Relaxed structures from a DFT study of the etch step (*Si)SiCl3 + Cl(g) → *Si• + SiCl4(g) (Cl• breaking the last Si-Si back bond; once the site has reacted with 2 HCl) on Si(111), with one H on each top Si atom

They can include metastable forms and reference structures, such as a clean host or a free molecule. Learned potentials proposed many of the starting structures, and made any amorphous part.

A slab (Cl4H19Si54, net moment 1 μB), relaxed in r2SCAN+rVV10 with the first 27 atoms held:
77
Lattice="11.531 0 0 -5.7655 9.9861 0 0 0 27.5" pbc="T T F"
H 1.922 1.11 6
H 5.765 1.11 6
H 9.609 1.11 6
H 0 4.438 6
H 3.844 4.438 6
H 7.687 4.438 6
H -1.922 7.767 6
H 1.922 7.767 6
H 5.766 7.767 6
Si 1.922 1.11 7.496
Si 5.765 1.11 7.496
Si 9.609 1.11 7.496
Si 0 4.438 7.496
Si 3.844 4.438 7.496
Si 7.687 4.438 7.496
Si -1.922 7.767 7.496
Si 1.922 7.767 7.496
Si 5.766 7.767 7.496
Si 0 0 8.28
Si 3.844 0 8.28
Si 7.687 0 8.28
Si -1.922 3.329 8.28
Si 1.922 3.329 8.28
Si 5.766 3.329 8.28
Si -3.844 6.657 8.28
Si 0 6.657 8.28
Si 3.844 6.657 8.28
Si 3.843 0.006 10.629
Si 7.691 0.001 10.63
Si 11.527 0.001 10.63
Si -1.922 3.331 10.626
Si 1.919 3.328 10.633
Si 5.769 3.328 10.632
Si -3.849 6.666 10.622
Si 0.008 6.665 10.623
Si 3.844 6.651 10.638
Si -0.003 2.219 11.418
Si 3.844 2.228 11.428
Si 7.691 2.219 11.418
Si 1.918 5.543 11.428
Si 5.773 5.544 11.424
Si -1.921 5.559 11.381
Si -3.845 8.884 11.416
Si 0.001 8.884 11.415
Si 3.844 8.87 11.421
Si -1.919 5.582 13.714
Si 3.841 2.141 13.759
Si -0.017 2.222 13.77
Si 7.704 2.223 13.77
Si 1.828 5.557 13.78
Si 5.861 5.551 13.774
Si -3.855 8.884 13.767
Si 0.006 8.892 13.765
Si 3.842 8.855 13.774
H 4.732 4.745 14.307
H 2.962 4.769 14.328
Si 1.903 1.118 14.542
Si 5.782 1.124 14.542
Si 9.609 1.089 14.533
Si -0.07 4.445 14.519
Si 7.762 4.445 14.517
Si -1.922 7.788 14.519
Si 1.912 7.767 14.545
Si 5.767 7.76 14.547
H 1.892 1.085 16.035
H 5.795 1.088 16.034
H 9.61 1.097 16.029
H -0.149 4.472 16.01
H 7.835 4.472 16.009
H -1.921 7.754 16.015
H 1.903 7.786 16.041
H 5.777 7.774 16.042
Cl 5.463 3.972 17.503
Cl 2.173 3.944 17.561
Cl 3.858 1.264 18.516
Si 3.841 3.286 18.498
Cl 3.87 3.976 20.397

A slab (Cl4H19Si54, net moment 1 μB), relaxed in r2SCAN+rVV10 with the first 27 atoms held:
77
Lattice="11.531 0 0 -5.7655 9.9861 0 0 0 27.5" pbc="T T F"
H 1.922 1.11 6
H 5.765 1.11 6
H 9.609 1.11 6
H 0 4.438 6
H 3.844 4.438 6
H 7.687 4.438 6
H -1.922 7.767 6
H 1.922 7.767 6
H 5.766 7.767 6
Si 1.922 1.11 7.496
Si 5.765 1.11 7.496
Si 9.609 1.11 7.496
Si 0 4.438 7.496
Si 3.844 4.438 7.496
Si 7.687 4.438 7.496
Si -1.922 7.767 7.496
Si 1.922 7.767 7.496
Si 5.766 7.767 7.496
Si 0 0 8.28
Si 3.844 0 8.28
Si 7.687 0 8.28
Si -1.922 3.329 8.28
Si 1.922 3.329 8.28
Si 5.766 3.329 8.28
Si -3.844 6.657 8.28
Si 0 6.657 8.28
Si 3.844 6.657 8.28
Si 9.609 3.317 10.61
Si 3.845 6.642 10.633
Si -3.839 6.67 10.598
Si -0.005 6.675 10.593
Si 1.929 9.976 10.627
Si 5.764 9.975 10.625
Si 3.846 0.065 10.683
Si 1.931 3.328 10.653
Si 5.759 3.327 10.657
Si -1.92 5.551 11.326
Si -0.004 2.211 11.396
Si 7.69 2.21 11.407
Si 1.889 5.559 11.391
Si 5.793 5.554 11.406
Si -3.835 8.877 11.4
Si -0.005 8.879 11.401
Si 3.845 8.857 11.42
Si 3.843 2.294 11.625
Si -1.908 5.526 13.634
Si -0.018 2.172 13.731
Si 7.706 2.171 13.749
Si 1.815 5.501 13.726
Si 5.891 5.512 13.749
Si -3.859 8.779 13.736
Si 0.035 8.772 13.736
Si 3.851 8.809 13.771
Si 3.847 2.06 14.118
H 2.981 4.667 14.091
H 4.729 4.697 14.168
Si 9.613 1.047 14.519
Si -0.084 4.392 14.481
Si 7.796 4.398 14.485
Si -1.915 7.705 14.495
Si 1.943 7.681 14.541
Si 1.812 0.964 14.557
Si 5.871 0.953 14.568
Si 5.763 7.696 14.551
H 1.561 0.875 16.02
H 6.092 0.866 16.038
H 9.62 1.08 16.012
H -0.259 4.449 15.956
H 8.02 4.48 15.952
H -1.916 7.656 15.987
H 1.905 7.712 16.033
H 5.793 7.726 16.043
Si 3.86 3.06 16.328
Cl 5.568 4.036 16.904
Cl 2.335 4.279 16.916
Cl 3.774 1.427 17.567
Cl 4.98 4.931 19.613

A slab (Cl4H19Si54, net moment 1 μB), relaxed in r2SCAN+rVV10 with the first 27 atoms held:
77
Lattice="11.531 0 0 -5.7655 9.9861 0 0 0 27.5" pbc="T T F"
H 1.922 1.11 6
H 5.765 1.11 6
H 9.609 1.11 6
H 0 4.438 6
H 3.844 4.438 6
H 7.687 4.438 6
H -1.922 7.767 6
H 1.922 7.767 6
H 5.766 7.767 6
Si 1.922 1.11 7.496
Si 5.765 1.11 7.496
Si 9.609 1.11 7.496
Si 0 4.438 7.496
Si 3.844 4.438 7.496
Si 7.687 4.438 7.496
Si -1.922 7.767 7.496
Si 1.922 7.767 7.496
Si 5.766 7.767 7.496
Si 0 0 8.28
Si 3.844 0 8.28
Si 7.687 0 8.28
Si -1.922 3.329 8.28
Si 1.922 3.329 8.28
Si 5.766 3.329 8.28
Si -3.844 6.657 8.28
Si 0 6.657 8.28
Si 3.844 6.657 8.28
Si 9.612 3.317 10.61
Si 3.846 6.642 10.633
Si -3.837 6.673 10.596
Si -0.002 6.672 10.596
Si 1.928 9.975 10.625
Si 5.764 9.975 10.625
Si 3.846 0.066 10.683
Si 1.933 3.327 10.655
Si 5.759 3.328 10.654
Si -1.921 5.551 11.326
Si -0.003 2.211 11.401
Si 7.691 2.211 11.401
Si 1.894 5.556 11.401
Si 5.797 5.556 11.4
Si -3.836 8.879 11.401
Si -0.006 8.878 11.401
Si 3.844 8.858 11.42
Si 3.845 2.295 11.627
Si -1.919 5.527 13.633
Si -0.016 2.173 13.739
Si 7.709 2.173 13.738
Si 1.809 5.505 13.74
Si 5.884 5.503 13.74
Si -3.868 8.776 13.737
Si 0.029 8.777 13.736
Si 3.846 8.809 13.771
Si 3.846 2.063 14.123
H 2.972 4.682 14.138
H 4.723 4.676 14.135
Si 9.611 1.048 14.517
Si -0.096 4.396 14.482
Si 7.787 4.395 14.483
Si -1.92 7.706 14.493
Si 1.935 7.689 14.544
Si 5.755 7.687 14.545
Si 1.816 0.961 14.56
Si 5.874 0.961 14.561
H 1.577 0.874 16.026
H 6.119 0.873 16.026
H 9.611 1.081 16.01
H -0.296 4.464 15.954
H 7.987 4.462 15.954
H -1.919 7.657 15.985
H 1.904 7.719 16.036
H 5.786 7.718 16.037
Si 3.846 3.067 16.329
Cl 2.221 4.142 16.93
Cl 5.468 4.149 16.93
Cl 3.851 1.39 17.533
Cl 3.829 2.926 20.126

A slab (Cl4H19Si54, net moment 1 μB), relaxed in r2SCAN+rVV10 with the first 27 atoms held:
77
Lattice="11.531 0 0 -5.7655 9.9861 0 0 0 27.5" pbc="T T F"
H 1.922 1.11 6
H 5.765 1.11 6
H 9.609 1.11 6
H 0 4.438 6
H 3.844 4.438 6
H 7.687 4.438 6
H -1.922 7.767 6
H 1.922 7.767 6
H 5.766 7.767 6
Si 1.922 1.11 7.496
Si 5.765 1.11 7.496
Si 9.609 1.11 7.496
Si 0 4.438 7.496
Si 3.844 4.438 7.496
Si 7.687 4.438 7.496
Si -1.922 7.767 7.496
Si 1.922 7.767 7.496
Si 5.766 7.767 7.496
Si 0 0 8.28
Si 3.844 0 8.28
Si 7.687 0 8.28
Si -1.922 3.329 8.28
Si 1.922 3.329 8.28
Si 5.766 3.329 8.28
Si -3.844 6.657 8.28
Si 0 6.657 8.28
Si 3.844 6.657 8.28
Si -1.912 3.317 10.61
Si 3.841 6.645 10.645
Si -3.843 6.664 10.595
Si -0.007 6.656 10.593
Si 1.936 9.979 10.62
Si 5.747 9.975 10.636
Si 3.833 0.083 10.656
Si 1.933 3.345 10.674
Si 5.766 3.334 10.656
Si -1.927 5.545 11.335
Si -0.013 8.877 11.312
Si 0.005 2.211 11.41
Si 7.701 2.212 11.392
Si 1.895 5.578 11.448
Si 5.789 5.557 11.417
Si -3.83 8.879 11.352
Si 3.83 8.849 11.462
Si 3.858 2.295 11.616
Si -1.949 5.506 13.648
Si 0.004 8.76 13.606
Si 7.733 2.171 13.727
Si -3.828 8.774 13.664
Si 0.01 2.179 13.751
Si 1.796 5.508 13.808
Si 5.855 5.521 13.764
Si 3.858 8.821 13.835
Si 3.897 1.984 14.097
H 2.877 4.54 14.149
H 4.662 4.762 14.198
Si 1.845 0.929 14.53
Si 5.948 0.887 14.514
Si 9.635 1.068 14.542
Si -0.119 4.398 14.511
Si 7.746 4.385 14.496
Si -1.893 7.698 14.455
Si 5.828 7.72 14.53
Si 2.305 7.473 15.004
H 1.14 8.11 15.677
H -1.869 7.716 15.948
H 1.623 0.789 15.995
H 6.191 0.754 15.975
H 9.62 1.131 16.035
H 7.932 4.437 15.971
H -0.32 4.461 15.984
H 6.006 7.8 16.005
Si 3.863 2.852 16.343
Cl 3.367 6.909 16.726
Cl 2.12 3.719 16.971
Cl 5.398 4.019 17.023
Cl 3.973 1.137 17.492

A slab (Cl4H19Si54, net moment 1 μB), relaxed in r2SCAN+rVV10 with the first 27 atoms held:
77
Lattice="11.531 0 0 -5.7655 9.9861 0 0 0 27.5" pbc="T T F"
H 1.922 1.11 6
H 5.765 1.11 6
H 9.609 1.11 6
H 0 4.438 6
H 3.844 4.438 6
H 7.687 4.438 6
H -1.922 7.767 6
H 1.922 7.767 6
H 5.766 7.767 6
Si 1.922 1.11 7.496
Si 5.765 1.11 7.496
Si 9.609 1.11 7.496
Si 0 4.438 7.496
Si 3.844 4.438 7.496
Si 7.687 4.438 7.496
Si -1.922 7.767 7.496
Si 1.922 7.767 7.496
Si 5.766 7.767 7.496
Si 0 0 8.28
Si 3.844 0 8.28
Si 7.687 0 8.28
Si -1.922 3.329 8.28
Si 1.922 3.329 8.28
Si 5.766 3.329 8.28
Si -3.844 6.657 8.28
Si 0 6.657 8.28
Si 3.844 6.657 8.28
Si 9.611 3.318 10.61
Si 3.846 6.642 10.633
Si -3.838 6.673 10.596
Si -0.002 6.673 10.595
Si 1.928 9.976 10.625
Si 5.763 9.976 10.625
Si 3.845 0.067 10.683
Si 1.933 3.327 10.655
Si 5.758 3.328 10.655
Si -1.921 5.552 11.325
Si -0.003 2.212 11.4
Si 7.691 2.211 11.401
Si 1.893 5.557 11.4
Si 5.796 5.556 11.402
Si -3.836 8.879 11.4
Si -0.006 8.879 11.4
Si 3.844 8.858 11.42
Si 3.845 2.295 11.627
Si -1.918 5.529 13.632
Si -0.017 2.175 13.738
Si 7.708 2.174 13.739
Si 1.809 5.506 13.739
Si 5.885 5.504 13.742
Si -3.868 8.777 13.736
Si 0.03 8.778 13.735
Si 3.846 8.81 13.77
Si 3.846 2.062 14.123
H 2.973 4.683 14.134
H 4.725 4.677 14.143
Si 9.611 1.049 14.516
Si -0.095 4.398 14.481
Si 7.789 4.397 14.482
Si -1.919 7.708 14.492
Si 1.935 7.689 14.543
Si 5.756 7.688 14.545
Si 1.814 0.961 14.559
Si 5.875 0.961 14.561
H 1.57 0.872 16.024
H 6.118 0.873 16.027
H 9.609 1.081 16.009
H -0.294 4.465 15.952
H 7.997 4.466 15.952
H -1.919 7.659 15.984
H 1.903 7.721 16.035
H 5.787 7.721 16.037
Si 3.848 3.066 16.329
Cl 5.474 4.137 16.941
Cl 2.227 4.15 16.923
Cl 3.844 1.387 17.532
Cl 3.618 2.905 20.109

A slab (H19Si53, net moment 1 μB), relaxed in r2SCAN+rVV10 with the first 27 atoms held:
72
Lattice="11.531 0 0 -5.7655 9.9861 0 0 0 27.5" pbc="T T F"
H 1.922 1.11 6
H 5.765 1.11 6
H 9.609 1.11 6
H 0 4.438 6
H 3.844 4.438 6
H 7.687 4.438 6
H -1.922 7.767 6
H 1.922 7.767 6
H 5.766 7.767 6
Si 1.922 1.11 7.496
Si 5.765 1.11 7.496
Si 9.609 1.11 7.496
Si 0 4.438 7.496
Si 3.844 4.438 7.496
Si 7.687 4.438 7.496
Si -1.922 7.767 7.496
Si 1.922 7.767 7.496
Si 5.766 7.767 7.496
Si 0 0 8.28
Si 3.844 0 8.28
Si 7.687 0 8.28
Si -1.922 3.329 8.28
Si 1.922 3.329 8.28
Si 5.766 3.329 8.28
Si -3.844 6.657 8.28
Si 0 6.657 8.28
Si 3.844 6.657 8.28
Si 3.844 0.005 10.627
Si 7.69 0.001 10.63
Si 11.529 0.001 10.63
Si -1.922 3.332 10.628
Si 1.918 3.329 10.63
Si 5.77 3.329 10.63
Si -3.845 6.665 10.627
Si 0.002 6.664 10.627
Si 3.844 6.653 10.635
Si -0.002 2.22 11.418
Si 3.844 2.228 11.417
Si 7.691 2.22 11.417
Si 1.918 5.545 11.42
Si 5.771 5.546 11.42
Si -1.921 5.555 11.404
Si -3.842 8.885 11.419
Si 0.001 8.885 11.419
Si 3.845 8.872 11.418
Si 3.844 2.152 13.743
Si -1.921 5.572 13.749
Si -0.012 2.223 13.769
Si 7.701 2.223 13.768
Si 1.829 5.559 13.768
Si 5.861 5.56 13.768
Si -3.848 8.891 13.77
Si 0.007 8.891 13.771
Si 3.845 8.859 13.769
H 2.96 4.766 14.314
H 4.726 4.775 14.315
Si 1.914 1.127 14.538
Si 5.775 1.127 14.537
Si 9.61 1.092 14.53
Si -0.054 4.44 14.533
Si 7.743 4.44 14.533
Si -1.92 7.787 14.528
Si 1.918 7.767 14.54
Si 5.774 7.768 14.541
H 1.918 1.115 16.032
H 5.772 1.115 16.032
H 9.61 1.097 16.025
H -0.062 4.448 16.028
H 7.753 4.447 16.029
H -1.92 7.769 16.024
H 1.914 7.779 16.036
H 5.778 7.779 16.036
